Relaxed structures: Fm-3m BaS(100) on Fm-3m NaCl(100)

4 cells of BaS(100) on 5 of NaCl(100), with [01-1] along [01-3]; the film is strained by −2.8% and −2.8% in the plane and +1.2% along its normal. The learned potential PET-MAD placed the film on the substrate, for up to three pairs of terminations. DFT then relaxed up to 6 Å on each side of the interface, with the rest of the substrate held and the rest of the film rigid, and the same atoms of each slab alone.

The interface (24 Ba, 35 Cl, 35 Na and 24 S atoms), relaxed in r2SCAN+rVV10:
118
Lattice="3.9255 7.8509 0 -7.8509 3.9255 0 0 0 50.4" pbc="T T F"
Cl -1.96 1.96 7.083
Cl -5.885 5.886 7.083
Cl -1.96 5.886 7.083
Cl 1.966 5.886 7.083
Cl -1.96 9.811 7.083
Na -7.848 3.925 7.19
Na -3.922 3.925 7.19
Na 0.003 3.924 7.19
Na -3.922 7.85 7.19
Na 0.003 7.85 7.19
Na -1.952 1.968 9.897
Cl -7.848 3.925 9.928
Cl -3.923 3.925 9.928
Cl 0.002 3.925 9.928
Na -5.877 5.893 9.897
Na -1.952 5.893 9.897
Na 1.974 5.893 9.897
Cl -3.923 7.85 9.928
Cl 0.003 7.85 9.928
Na -1.952 9.819 9.897
Na 0 0 12.696
Cl -1.963 1.963 12.696
Na -3.926 3.925 12.696
Na 0 3.925 12.696
Cl -5.888 5.888 12.696
Cl -1.963 5.888 12.696
Cl 1.963 5.888 12.696
Na -3.925 7.851 12.696
Na 0 7.851 12.696
Cl -1.963 9.814 12.696
Cl 0 0 15.471
Na -1.963 1.963 15.471
Cl -3.926 3.925 15.471
Cl 0 3.925 15.471
Na -5.888 5.888 15.471
Na -1.963 5.888 15.471
Na 1.963 5.888 15.471
Cl -3.925 7.851 15.471
Cl 0 7.851 15.471
Na -1.963 9.814 15.471
Na 0 0 18.247
Cl -1.963 1.963 18.247
Na -3.926 3.925 18.247
Na 0 3.925 18.247
Cl -5.888 5.888 18.247
Cl -1.963 5.888 18.247
Cl 1.963 5.888 18.247
Na -3.925 7.851 18.247
Na 0 7.851 18.247
Cl -1.963 9.814 18.247
Na -1.965 1.963 20.987
Cl -7.805 3.93 21.019
Cl -3.973 3.921 21.026
Cl -0.003 3.969 21.026
Cl 0.005 7.801 21.019
Na -5.885 5.941 21.052
Na -2.015 5.887 21.053
Na 2.019 5.882 21.053
Cl -3.923 7.847 21.102
Na -1.965 9.758 21.053
Cl -1.972 1.962 23.681
Na -4.032 3.862 23.726
Na -7.76 3.994 23.707
Na -0.063 4.017 23.724
Na 0.068 7.747 23.708
Cl -2.073 5.809 23.93
Cl -5.963 6.003 23.931
Cl 2.088 5.959 23.925
Cl -1.89 9.693 23.923
Na -3.915 7.845 24.255
Ba 1.043 2.884 27.223
Ba -2.851 4.896 27.221
Ba 2.957 6.84 27.22
S -3.876 7.832 27.171
Ba -0.939 8.853 27.219
S -1.908 1.941 27.347
S -5.832 3.907 27.26
S 0.05 5.869 27.26
Ba -1.911 1.943 30.443
S 1.042 2.925 30.42
Ba -5.836 3.906 30.418
S -2.893 4.896 30.419
Ba 0.052 5.868 30.418
S 2.997 6.84 30.417
Ba -3.874 7.831 30.407
S -0.939 8.812 30.415
S -1.911 1.943 33.654
Ba 1.034 2.924 33.654
S -5.836 3.906 33.654
Ba -2.892 4.887 33.654
S 0.052 5.868 33.654
Ba 2.996 6.85 33.654
S -3.873 7.831 33.654
Ba -0.929 8.812 33.654
Ba -1.911 1.943 36.887
S 1.034 2.924 36.887
Ba -5.836 3.906 36.887
S -2.892 4.887 36.887
Ba 0.052 5.868 36.887
S 2.996 6.85 36.887
Ba -3.873 7.831 36.887
S -0.929 8.812 36.887
S -1.908 1.947 40.134
Ba 1.037 2.927 40.124
S -5.833 3.91 40.134
Ba -2.888 4.89 40.124
S 0.055 5.873 40.134
Ba 3 6.853 40.124
S -3.87 7.835 40.134
Ba -0.925 8.815 40.124
Ba -1.907 1.94 43.311
S 1.037 2.923 43.288
Ba -5.832 3.903 43.311
S -2.888 4.886 43.288
Ba 0.056 5.866 43.311
S 3 6.848 43.288
Ba -3.87 7.829 43.311
S -0.925 8.811 43.288

The strained slab of Fm-3m BaS(100) alone (24 Ba and 24 S atoms), relaxed in r2SCAN+rVV10:
48
Lattice="3.9255 7.8509 0 -7.8509 3.9255 0 0 0 30.24" pbc="T T F"
S -1.908 1.945 7.098
Ba 1.037 2.923 7.083
S -5.832 3.907 7.1
Ba -2.888 4.887 7.079
S 0.055 5.87 7.101
Ba 2.999 6.85 7.079
S -3.869 7.832 7.103
Ba -0.926 8.813 7.084
Ba -1.913 1.945 10.263
S 1.031 2.927 10.258
Ba -5.838 3.907 10.264
S -2.894 4.89 10.256
Ba 0.051 5.87 10.265
S 2.994 6.854 10.257
Ba -3.876 7.833 10.263
S -0.931 8.816 10.259
S -1.914 1.944 13.504
Ba 1.031 2.925 13.504
S -5.839 3.906 13.504
Ba -2.895 4.888 13.504
S 0.049 5.869 13.504
Ba 2.993 6.85 13.504
S -3.876 7.832 13.504
Ba -0.932 8.813 13.504
Ba -1.914 1.944 16.737
S 1.031 2.925 16.737
Ba -5.839 3.906 16.737
S -2.895 4.888 16.737
Ba 0.049 5.869 16.737
S 2.993 6.85 16.737
Ba -3.876 7.832 16.737
S -0.932 8.813 16.737
S -1.911 1.948 19.984
Ba 1.034 2.928 19.975
S -5.836 3.911 19.984
Ba -2.891 4.891 19.975
S 0.052 5.874 19.984
Ba 2.997 6.853 19.975
S -3.873 7.836 19.984
Ba -0.928 8.816 19.975
S 1.034 2.924 23.138
S -2.891 4.887 23.138
S 2.997 6.849 23.138
S -0.928 8.812 23.138
Ba -1.91 1.941 23.161
Ba -5.835 3.904 23.161
Ba 0.053 5.867 23.161
Ba -3.872 7.829 23.161
